Relaxed structures: Fddd Sc2S3(001) on P-1 In4Sn3O12(001)

2 cells of Sc2S3(001) on 2 of In4Sn3O12(001), with [110] along [010]; the film is strained by +1.5% and −1.8% in the plane and +0.3% along its normal. The learned potential PET-MAD placed the film on the substrate, for up to three pairs of terminations. DFT then relaxed up to 6 Å on each side of the interface, with the rest of the substrate held and the rest of the film rigid, and the same atoms of each slab alone.

The interface (32 In, 96 O, 48 S, 32 Sc and 24 Sn atoms), relaxed in r2SCAN+rVV10:
232
Lattice="-1.011 6.1835 0 -12.3552 0 0 0 0 60.48" pbc="T T F"
O -12.134 0.258 7.653
O -5.957 0.258 7.653
O -9.467 1.635 7.784
O -3.29 1.635 7.784
Sn -7.613 1.059 8.188
Sn -1.435 1.059 8.188
O -7.353 3.173 8.384
O -1.175 3.173 8.384
In -9.416 3.551 8.692
In -3.239 3.551 8.692
O -9.763 5.561 8.994
O -3.585 5.561 8.994
In -10.771 0.534 9.228
In -4.594 0.534 9.228
O -10.947 2.676 9.786
O -4.769 2.676 9.786
O -7.054 1.22 10.156
O -0.876 1.22 10.156
Sn -12.81 3.22 10.316
Sn -6.633 3.22 10.316
O -12.556 5.202 10.554
O -6.379 5.202 10.554
O -8.636 3.621 10.875
O -2.459 3.621 10.875
In -8.941 5.779 11.134
In -2.764 5.779 11.134
O -9.719 0.814 11.323
O -3.541 0.814 11.323
Sn -9.963 2.646 12.194
Sn -3.785 2.646 12.194
O -12.031 3.021 12.206
O -5.853 3.021 12.206
In -11.96 5.579 12.635
In -5.782 5.579 12.635
O -10.047 4.69 12.848
O -3.869 4.69 12.848
O -6.827 0.025 12.852
O -0.65 0.025 12.852
O -10.704 1.329 13.745
O -4.527 1.329 13.745
O -8.496 2.848 13.749
O -2.318 2.848 13.749
In -6.606 1.951 13.926
In -0.429 1.951 13.926
Sn -8.591 4.865 14.408
Sn -2.413 4.865 14.408
O -12.68 4.611 14.462
O -6.503 4.611 14.462
O -7.889 0.529 15.214
O -1.711 0.529 15.214
In -9.732 1.77 15.534
In -3.554 1.77 15.534
O -9.928 3.975 15.723
O -3.75 3.975 15.723
O -12.088 2.336 15.969
O -5.911 2.336 15.969
Sn -11.863 4.346 16.347
Sn -5.685 4.346 16.347
O -10.482 0.14 16.788
O -4.304 0.14 16.788
O -7.595 4.826 16.857
O -1.417 4.826 16.857
In -6.855 0.782 17.122
In -0.678 0.782 17.122
O -8.716 1.979 17.434
O -2.539 1.979 17.434
In -8.939 3.92 18.204
In -2.761 3.92 18.204
O -11.113 4.09 18.268
O -4.935 4.09 18.268
Sn -9.871 0.665 18.713
Sn -3.694 0.665 18.713
O -11.879 1.328 18.816
O -5.701 1.328 18.816
O -9.05 6 18.862
O -2.873 6 18.862
O -7.41 3.953 19.813
O -1.232 3.953 19.813
O -9.748 2.441 19.859
O -3.57 2.441 19.859
Sn -11.755 3.104 19.961
Sn -5.578 3.104 19.961
O -11.525 5.862 20.407
O -5.347 5.862 20.407
In -7.521 6.032 20.471
In -1.343 6.032 20.471
O -6.732 1.79 21.241
O -0.555 1.79 21.241
In -8.593 2.986 21.553
In -2.416 2.986 21.553
O -8.865 5.126 21.818
O -2.688 5.126 21.818
O -11.144 3.628 21.887
O -4.967 3.628 21.887
Sn -10.775 5.607 22.327
Sn -4.597 5.607 22.327
O -9.538 1.433 22.706
O -3.36 1.433 22.706
O -12.71 5.978 22.952
O -6.532 5.978 22.952
In -11.895 1.999 23.141
In -5.717 1.999 23.141
O -7.56 3.239 23.46
O -1.382 3.239 23.46
O -9.957 5.342 24.213
O -3.78 5.342 24.213
Sn -7.869 5.087 24.267
Sn -1.692 5.087 24.267
In -8.843 1.818 24.749
In -2.665 1.818 24.749
O -6.953 0.921 24.926
O -0.776 0.921 24.926
O -10.922 2.44 24.93
O -4.745 2.44 24.93
O -8.585 3.716 25.808
O -2.453 3.764 25.8
O -12.567 5.259 25.784
O -6.413 5.26 25.829
In -10.671 4.35 25.998
In -4.51 4.402 26.049
Sn -11.693 1.145 26.431
O -3.39 0.765 26.519
Sn -5.471 1.131 26.478
O -9.685 0.908 26.72
O -11.835 2.973 27.343
O -5.711 2.975 27.377
In -1.365 4.154 27.525
In -7.612 4.235 27.604
O -6.815 0.283 27.726
O -0.47 0.208 27.859
O -9.851 4.824 27.921
O -3.748 4.787 28.125
Sn -2.522 0.586 28.425
Sn -8.677 0.585 28.5
O -2.253 2.558 28.576
O -8.699 2.591 28.821
O -4.438 1.005 28.981
In -4.52 3.172 29.279
In -10.775 3.622 29.352
O -12.951 4.309 29.491
O -6.763 4.456 29.539
O -11.027 6.121 29.974
In -12.078 0.053 30.151
O -1.704 0.63 30.338
O -7.661 0.758 30.345
O -11.766 2.076 30.268
In -5.652 0.194 30.397
Sn -1.336 2.704 30.606
Sn -7.754 2.929 30.683
O -9.297 4.249 30.83
O -5.782 2.631 30.981
O -3.253 2.953 31.013
Sc -9.962 5.853 31.724
S -12.517 4.002 32.478
Sc -4.479 2.878 32.626
S -8.908 2.049 32.706
S -5.689 0.352 32.83
S -3.486 5.219 32.789
Sc -10.84 2.879 34.315
S -9.66 5.223 34.283
S -11.886 0.622 34.399
S -2.893 2.137 34.464
S -6.169 3.552 34.474
Sc -1.771 4.574 34.455
Sc -4.977 5.925 34.548
Sc -7.371 1.286 34.613
S -9.188 2.113 36.159
S -12.344 3.712 36.165
Sc -11.293 6 36.176
S -5.666 0.565 36.301
Sc -4.536 2.862 36.301
S -3.411 5.145 36.348
Sc -10.738 2.881 38.117
Sc -5.066 5.973 38.117
S -11.835 0.578 38.165
S -2.959 2.093 38.164
S -6.163 3.67 38.165
S -9.642 5.184 38.164
Sc -1.221 1.334 39.904
Sc -7.904 4.426 39.904
S -5.666 0.546 39.966
S -9.127 2.122 39.965
Sc -4.561 2.882 40.008
S -12.349 3.638 39.966
S -3.455 5.214 39.965
Sc -11.244 5.974 40.008
S -11.939 0.616 41.746
S -2.858 2.057 41.748
S -6.266 3.708 41.746
S -9.541 5.149 41.748
Sc -10.739 2.881 41.818
Sc -5.066 5.973 41.818
Sc -1.22 1.334 43.631
Sc -7.903 4.426 43.631
S -5.693 0.509 43.704
S -9.103 2.162 43.703
S -12.376 3.601 43.704
S -3.431 5.254 43.703
Sc -7.398 1.334 45.441
Sc -1.726 4.426 45.441
S -11.963 0.575 45.483
S -2.83 2.091 45.486
Sc -10.74 2.879 45.547
S -6.291 3.666 45.483
S -9.513 5.183 45.486
Sc -5.068 5.97 45.547
S -5.797 0.547 47.284
Sc -1.219 1.333 47.332
S -9.001 2.123 47.287
S -12.48 3.638 47.284
Sc -7.902 4.425 47.332
S -3.329 5.215 47.287
Sc -7.398 1.334 49.114
Sc -1.726 4.426 49.114
S -11.967 0.529 49.216
S -2.829 2.142 49.216
S -6.295 3.621 49.216
S -9.512 5.233 49.216
S -5.735 0.561 50.963
S -9.069 2.106 50.963
S -12.418 3.653 50.963
S -3.397 5.198 50.963
Sc -1.224 1.336 51.078
Sc -4.567 2.88 51.06
Sc -7.907 4.428 51.078
Sc -11.25 5.971 51.06
Sc -7.402 1.335 52.569
Sc -1.73 4.426 52.569
S -11.973 0.406 52.833
S -2.832 2.259 52.83
S -6.301 3.498 52.833
S -9.515 5.351 52.83

The strained slab of Fddd Sc2S3(001) alone (48 S and 32 Sc atoms), relaxed in r2SCAN+rVV10:
80
Lattice="-1.011 6.1835 0 -12.3552 0 0 0 0 33.6" pbc="T T F"
S -5.656 0.704 6.697
S -9.122 1.942 6.696
S -12.34 3.794 6.696
S -3.448 5.037 6.693
Sc -4.551 2.872 6.957
Sc -11.236 5.963 6.957
Sc -10.729 2.872 8.449
Sc -5.057 5.963 8.45
Sc -7.387 1.322 8.463
Sc -1.716 4.415 8.462
S -11.892 0.551 8.564
S -2.884 2.097 8.564
S -6.218 3.642 8.563
S -9.568 5.189 8.564
S -5.649 0.585 10.308
S -9.118 2.065 10.308
S -12.332 3.678 10.308
S -3.446 5.156 10.306
Sc -4.547 2.871 10.411
Sc -11.231 5.964 10.411
S -11.821 0.567 12.239
S -2.945 2.082 12.238
Sc -10.724 2.87 12.192
S -6.149 3.659 12.239
S -9.628 5.173 12.238
Sc -5.052 5.962 12.192
S -5.652 0.535 14.04
Sc -1.207 1.323 13.979
S -9.113 2.111 14.039
S -12.335 3.627 14.04
Sc -7.89 4.415 13.979
S -3.441 5.203 14.039
Sc -4.547 2.871 14.082
Sc -11.23 5.962 14.082
S -11.925 0.605 15.82
S -2.845 2.046 15.823
S -6.253 3.697 15.82
S -9.528 5.137 15.823
Sc -10.725 2.87 15.893
Sc -5.053 5.962 15.893
Sc -1.206 1.323 17.705
Sc -7.889 4.415 17.705
S -5.679 0.498 17.778
S -9.089 2.151 17.777
S -12.362 3.59 17.778
S -3.417 5.243 17.777
Sc -7.384 1.323 19.515
Sc -1.712 4.414 19.515
S -11.949 0.563 19.558
S -2.816 2.08 19.561
Sc -10.727 2.868 19.621
S -6.277 3.655 19.558
S -9.499 5.172 19.561
Sc -5.054 5.959 19.621
S -5.783 0.535 21.359
Sc -1.205 1.322 21.407
S -8.987 2.112 21.361
S -12.466 3.627 21.359
Sc -7.888 4.413 21.407
S -3.315 5.204 21.361
Sc -7.385 1.323 23.188
Sc -1.712 4.415 23.188
S -11.953 0.518 23.291
S -2.815 2.13 23.29
S -6.281 3.61 23.291
S -9.498 5.222 23.29
S -5.721 0.55 25.037
S -9.055 2.095 25.037
S -12.405 3.642 25.037
S -3.383 5.187 25.037
Sc -4.553 2.869 25.135
Sc -11.236 5.96 25.135
Sc -1.21 1.325 25.152
Sc -7.893 4.417 25.152
Sc -7.388 1.324 26.644
Sc -1.716 4.415 26.644
S -11.96 0.395 26.907
S -2.818 2.248 26.904
S -6.287 3.486 26.907
S -9.501 5.34 26.904

The interface (32 In, 96 O, 48 S, 32 Sc and 24 Sn atoms), relaxed in r2SCAN+rVV10:
232
Lattice="-1.011 6.1835 0 -12.3552 0 0 0 0 60.48" pbc="T T F"
O -7.908 5.146 7.67
O -1.73 5.146 7.67
O -10.549 0.513 7.926
O -4.371 0.513 7.926
In -9.637 5.996 8.058
In -3.459 5.996 8.058
O -8.449 2.102 8.471
O -2.271 2.102 8.471
Sn -10.434 2.302 8.846
Sn -4.256 2.302 8.846
O -10.886 4.237 8.997
O -4.708 4.237 8.997
In -12.871 5.463 9.288
In -6.693 5.463 9.288
O -11.987 1.51 9.867
O -5.81 1.51 9.867
O -9.058 6.157 10.14
O -2.88 6.157 10.14
Sn -7.702 1.959 10.385
Sn -1.524 1.959 10.385
O -7.365 3.924 10.739
O -1.188 3.924 10.739
O -9.685 2.463 10.846
O -3.507 2.463 10.846
In -10.014 4.613 11.141
In -3.836 4.613 11.141
O -11.844 5.729 11.356
O -5.666 5.729 11.356
In -11.041 1.469 12.208
In -4.863 1.469 12.208
O -7.017 1.75 12.318
O -0.84 1.75 12.318
Sn -12.975 4.428 12.68
Sn -6.798 4.428 12.68
O -11.133 3.585 12.846
O -4.955 3.585 12.846
O -8.795 5.096 12.8
O -2.617 5.096 12.8
O -11.831 0.026 13.844
O -5.653 0.026 13.844
O -9.492 1.538 13.797
O -3.315 1.538 13.797
Sn -7.66 0.689 13.946
Sn -1.483 0.689 13.946
O -7.43 3.447 14.391
O -1.252 3.447 14.391
In -9.604 3.617 14.455
In -3.426 3.617 14.455
O -9.826 5.559 15.225
O -3.649 5.559 15.225
In -10.676 0.572 15.537
In -4.499 0.572 15.537
O -10.948 2.712 15.802
O -4.77 2.712 15.802
O -7.05 1.214 15.872
O -0.872 1.214 15.872
Sn -12.858 3.192 16.312
Sn -6.68 3.192 16.312
O -12.632 5.202 16.69
O -6.454 5.202 16.69
O -8.615 3.563 16.937
O -2.437 3.563 16.937
In -8.811 5.768 17.125
In -2.633 5.768 17.125
O -9.643 0.825 17.445
O -3.465 0.825 17.445
O -12.04 2.927 18.197
O -5.862 2.927 18.197
Sn -9.952 2.673 18.251
Sn -3.774 2.673 18.251
In -11.936 5.586 18.733
In -5.759 5.586 18.733
O -6.827 0.025 18.914
O -0.65 0.025 18.914
O -10.047 4.69 18.91
O -3.869 4.69 18.91
O -10.704 1.329 19.807
O -4.527 1.329 19.807
O -8.496 2.848 19.811
O -2.318 2.848 19.811
In -6.606 1.951 19.988
In -0.429 1.951 19.988
O -12.68 4.611 20.524
O -6.503 4.611 20.524
Sn -8.591 4.865 20.471
Sn -2.413 4.865 20.471
O -7.889 0.529 21.277
O -1.711 0.529 21.277
In -9.732 1.77 21.596
In -3.554 1.77 21.596
O -9.928 3.975 21.785
O -3.75 3.975 21.785
O -12.088 2.336 22.031
O -5.911 2.336 22.031
Sn -11.863 4.346 22.41
Sn -5.685 4.346 22.41
O -10.482 0.14 22.85
O -4.304 0.14 22.85
O -7.595 4.826 22.919
O -1.417 4.826 22.919
In -6.855 0.782 23.184
In -0.678 0.782 23.184
O -8.716 1.979 23.496
O -2.539 1.979 23.496
In -8.939 3.92 24.267
In -2.761 3.92 24.267
O -11.113 4.09 24.33
O -4.935 4.09 24.33
Sn -9.871 0.665 24.776
Sn -3.694 0.665 24.776
O -11.879 1.328 24.878
O -5.701 1.328 24.878
O -9.05 6 24.924
O -2.873 6 24.924
O -9.725 2.432 25.916
O -3.602 2.456 25.905
O -1.226 3.937 25.873
O -7.443 3.975 25.927
Sn -11.733 3.102 26.011
Sn -5.605 3.122 26.041
O -11.478 5.806 26.38
O -5.356 5.825 26.446
In -1.303 6.026 26.515
In -7.523 6.074 26.526
O -0.509 1.792 27.312
O -6.751 1.816 27.359
In -2.373 2.893 27.554
In -8.622 2.993 27.666
O -2.735 5.067 27.833
O -11.068 3.619 27.897
O -5.042 3.631 27.999
O -8.845 5.213 27.976
Sn -10.799 5.603 28.315
Sn -4.66 5.601 28.397
O -9.656 1.426 28.72
O -3.348 1.413 28.652
O -12.737 5.846 28.652
O -6.563 5.984 28.963
In -11.852 2.028 29.243
In -5.605 1.999 29.266
O -1.469 3.222 29.547
O -7.821 3.348 29.683
Sn -1.883 5.144 29.812
Sn -8.075 5.296 30.126
O -3.816 5.417 30.254
O -10.141 5.528 30.296
O -0.57 0.747 30.613
O -7.024 1.124 30.776
In -2.495 1.556 30.837
In -9.031 1.749 30.789
O -10.78 2.97 30.783
O -4.515 1.672 31.034
Sc -10.861 4.449 32.021
Sc -5.766 1.651 32.54
S -1.338 2.932 32.622
S -8.278 4.943 32.615
S -10.318 0.703 32.716
S -4.848 3.978 32.749
Sc -12.205 1.617 34.342
S -4.296 0.851 34.393
S -7.511 2.236 34.402
Sc -3.086 3.376 34.447
S -10.893 3.932 34.51
Sc -6.406 4.633 34.469
S -1.948 5.595 34.544
Sc -8.788 0.068 34.664
S -10.542 0.864 36.216
S -1.371 2.469 36.197
Sc -12.664 4.748 36.245
Sc -5.895 1.59 36.276
S -4.839 3.894 36.288
S -8.032 5.481 36.265
Sc -12.117 1.626 38.126
Sc -6.444 4.718 38.126
S -4.337 0.838 38.173
S -7.541 2.415 38.174
S -11.02 3.929 38.173
S -1.869 5.507 38.174
Sc -2.599 0.079 39.913
Sc -9.283 3.171 39.913
S -10.505 0.867 39.974
Sc -5.939 1.627 40.017
S -1.372 2.383 39.975
S -4.833 3.959 39.974
Sc -12.622 4.718 40.017
S -8.056 5.475 39.975
S -4.237 0.802 41.758
Sc -12.117 1.626 41.827
S -7.645 2.453 41.755
S -10.92 3.893 41.758
Sc -6.445 4.718 41.827
S -1.973 5.545 41.755
Sc -2.599 0.079 43.64
Sc -9.282 3.171 43.64
S -10.482 0.907 43.712
S -1.399 2.346 43.713
S -4.81 3.999 43.712
S -8.082 5.438 43.713
Sc -8.777 0.079 45.45
S -4.209 0.836 45.495
S -7.67 2.411 45.493
Sc -3.104 3.171 45.45
S -10.892 3.928 45.495
S -1.997 5.503 45.493
Sc -12.119 1.624 45.556
Sc -6.447 4.715 45.556
Sc -2.598 0.078 47.341
S -10.379 0.868 47.296
S -1.503 2.383 47.294
Sc -9.281 3.17 47.341
S -4.707 3.96 47.296
S -8.186 5.475 47.294
Sc -8.777 0.079 49.123
Sc -3.105 3.171 49.123
S -4.207 0.887 49.225
S -7.673 2.366 49.225
S -10.89 3.978 49.225
S -2.001 5.457 49.225
S -10.447 0.851 50.972
S -1.442 2.398 50.972
S -4.775 3.943 50.972
S -8.125 5.49 50.972
Sc -2.602 0.081 51.087
Sc -5.946 1.625 51.069
Sc -9.286 3.173 51.087
Sc -12.629 4.716 51.069
Sc -8.781 0.08 52.579
Sc -3.109 3.171 52.579
S -4.21 1.004 52.839
S -7.68 2.243 52.842
S -10.893 4.096 52.839
S -2.008 5.334 52.842

The interface (32 In, 96 O, 48 S, 32 Sc and 24 Sn atoms), relaxed in r2SCAN+rVV10:
232
Lattice="-1.011 6.1835 0 -12.3552 0 0 0 0 60.48" pbc="T T F"
O -8.247 0.141 7.204
O -2.07 0.141 7.204
Sn -8.162 1.909 7.949
Sn -1.984 1.909 7.949
O -10.046 2.599 7.977
O -3.868 2.599 7.977
O -7.559 3.777 8.099
O -1.381 3.777 8.099
In -9.957 4.721 8.38
In -3.779 4.721 8.38
O -11.799 5.727 8.759
O -5.621 5.727 8.759
In -11.055 1.475 9.543
In -4.878 1.475 9.543
O -7.025 1.602 9.584
O -0.847 1.602 9.584
Sn -12.955 4.452 9.941
Sn -6.777 4.452 9.941
O -8.795 5.099 10.109
O -2.618 5.099 10.109
O -11.161 3.542 10.204
O -4.983 3.542 10.204
O -9.461 1.539 11.061
O -3.283 1.539 11.061
O -11.831 0.039 11.17
O -5.654 0.039 11.17
Sn -7.656 0.647 11.296
Sn -1.478 0.647 11.296
O -7.441 3.483 11.694
O -1.264 3.483 11.694
In -9.606 3.615 11.75
In -3.429 3.615 11.75
O -9.839 5.556 12.544
O -3.661 5.556 12.544
In -10.676 0.572 12.849
In -4.499 0.572 12.849
O -10.948 2.712 13.114
O -4.77 2.712 13.114
O -7.05 1.214 13.183
O -0.872 1.214 13.183
Sn -12.858 3.192 13.623
Sn -6.68 3.192 13.623
O -12.632 5.202 14.002
O -6.454 5.202 14.002
O -8.615 3.563 14.248
O -2.437 3.563 14.248
In -8.811 5.768 14.437
In -2.633 5.768 14.437
O -9.643 0.825 14.756
O -3.465 0.825 14.756
O -12.04 2.927 15.509
O -5.862 2.927 15.509
Sn -9.952 2.673 15.563
Sn -3.774 2.673 15.563
In -11.936 5.586 16.045
In -5.759 5.586 16.045
O -6.827 0.025 16.226
O -0.65 0.025 16.226
O -10.047 4.69 16.222
O -3.869 4.69 16.222
O -10.704 1.329 17.119
O -4.527 1.329 17.119
O -8.496 2.848 17.123
O -2.318 2.848 17.123
In -6.606 1.951 17.3
In -0.429 1.951 17.3
O -12.68 4.611 17.836
O -6.503 4.611 17.836
Sn -8.591 4.865 17.782
Sn -2.413 4.865 17.782
O -7.889 0.529 18.589
O -1.711 0.529 18.589
In -9.732 1.77 18.908
In -3.554 1.77 18.908
O -9.928 3.975 19.097
O -3.75 3.975 19.097
O -12.088 2.336 19.343
O -5.911 2.336 19.343
Sn -11.863 4.346 19.721
Sn -5.685 4.346 19.721
O -10.482 0.14 20.162
O -4.304 0.14 20.162
O -7.595 4.826 20.231
O -1.417 4.826 20.231
In -6.855 0.782 20.496
In -0.678 0.782 20.496
O -8.716 1.979 20.808
O -2.539 1.979 20.808
In -8.939 3.92 21.578
In -2.761 3.92 21.578
O -11.113 4.09 21.642
O -4.935 4.09 21.642
Sn -9.871 0.665 22.088
Sn -3.694 0.665 22.088
O -11.879 1.328 22.19
O -5.701 1.328 22.19
O -9.05 6 22.236
O -2.873 6 22.236
O -9.748 2.441 23.233
O -3.57 2.441 23.233
O -7.41 3.953 23.187
O -1.232 3.953 23.187
Sn -11.755 3.104 23.335
Sn -5.578 3.104 23.335
O -11.525 5.862 23.781
O -5.347 5.862 23.781
In -7.521 6.032 23.845
In -1.343 6.032 23.845
O -6.732 1.79 24.615
O -0.555 1.79 24.615
In -8.593 2.986 24.927
In -2.416 2.986 24.927
O -8.865 5.126 25.192
O -2.688 5.126 25.192
O -11.144 3.628 25.261
O -4.967 3.628 25.261
Sn -10.814 5.613 25.694
Sn -4.576 5.628 25.683
O -9.576 1.432 26.124
O -3.314 1.415 26.11
O -6.536 6.027 26.214
O -12.727 5.975 26.391
In -11.941 2.012 26.533
In -5.681 2.029 26.51
O -7.63 3.213 26.875
O -1.454 3.183 26.927
Sn -7.891 5.152 27.421
O -9.915 5.18 27.472
O -3.799 5.157 27.508
Sn -1.76 5.029 27.675
In -8.908 1.881 28.171
O -6.992 0.896 28.321
In -2.706 1.794 28.334
O -4.723 2.373 28.29
O -0.855 0.835 28.361
O -11.096 2.585 28.361
O -6.613 4.974 28.968
O -12.727 5.104 29.192
In -4.623 4.359 29.323
In -10.726 4.663 29.317
O -8.984 3.595 29.496
O -2.604 3.814 29.499
O -9.699 0.613 29.634
Sn -11.676 1.16 29.747
O -3.574 0.385 29.811
Sn -5.5 0.931 29.85
O -5.691 2.814 30.611
In -7.465 3.848 30.78
O -12.703 2.547 30.922
In -1.272 4.432 31.127
O -7.277 5.895 31.336
O -11.773 0.227 31.484
Sc -12.408 1.646 32.804
S -11.344 4.101 33.007
S -7.919 3.005 33.072
S -2.508 5.572 33.099
S -4.569 1.35 33.26
Sc -6.881 5.451 33.273
S -1.667 2.572 34.714
S -10.846 1.133 34.801
Sc -9.743 3.509 34.84
Sc -12.994 4.938 34.781
Sc -6.266 2.113 34.912
S -5.248 4.41 34.927
Sc -3.014 0.441 34.955
S -8.548 5.957 34.962
Sc -12.494 1.901 36.649
S -11.414 4.205 36.639
S -2.231 5.797 36.634
S -4.713 1.214 36.743
S -7.974 2.824 36.656
Sc -6.876 5.112 36.767
Sc -6.354 1.969 38.546
Sc -13.037 5.06 38.546
S -10.93 1.18 38.593
S -1.778 2.757 38.594
S -5.258 4.272 38.593
S -8.462 5.849 38.594
Sc -9.192 0.422 40.333
Sc -3.52 3.513 40.333
S -4.743 1.21 40.394
Sc -12.531 1.969 40.437
S -7.965 2.726 40.395
S -11.426 4.301 40.394
Sc -6.859 5.061 40.437
S -2.293 5.817 40.395
S -10.829 1.144 42.177
Sc -6.354 1.969 42.247
S -1.882 2.795 42.175
S -5.157 4.236 42.177
Sc -13.037 5.061 42.247
S -8.565 5.887 42.175
Sc -9.191 0.421 44.06
S -4.719 1.25 44.132
S -7.992 2.688 44.133
Sc -3.519 3.513 44.06
S -11.402 4.341 44.132
S -2.319 5.78 44.133
Sc -3.014 0.421 45.87
S -10.801 1.179 45.915
S -1.907 2.754 45.912
Sc -9.697 3.513 45.87
S -5.129 4.271 45.915
S -8.59 5.846 45.912
Sc -6.356 1.966 45.976
Sc -13.039 5.058 45.976
S -4.617 1.21 47.716
S -8.096 2.726 47.713
S -11.3 4.302 47.716
S -2.424 5.818 47.713
Sc -9.19 0.42 47.761
Sc -3.518 3.512 47.761
Sc -3.014 0.422 49.543
Sc -9.697 3.513 49.543
S -10.8 1.229 49.645
S -1.91 2.708 49.645
S -5.128 4.321 49.645
S -8.594 5.8 49.645
S -4.684 1.194 51.392
S -8.034 2.741 51.392
S -11.367 4.286 51.392
S -2.362 5.832 51.392
Sc -9.195 0.424 51.507
Sc -12.538 1.967 51.489
Sc -3.523 3.516 51.507
Sc -6.866 5.059 51.489
Sc -3.018 0.422 52.998
Sc -9.701 3.514 52.998
S -10.803 1.347 53.259
S -1.917 2.585 53.262
S -5.131 4.438 53.259
S -8.6 5.677 53.262
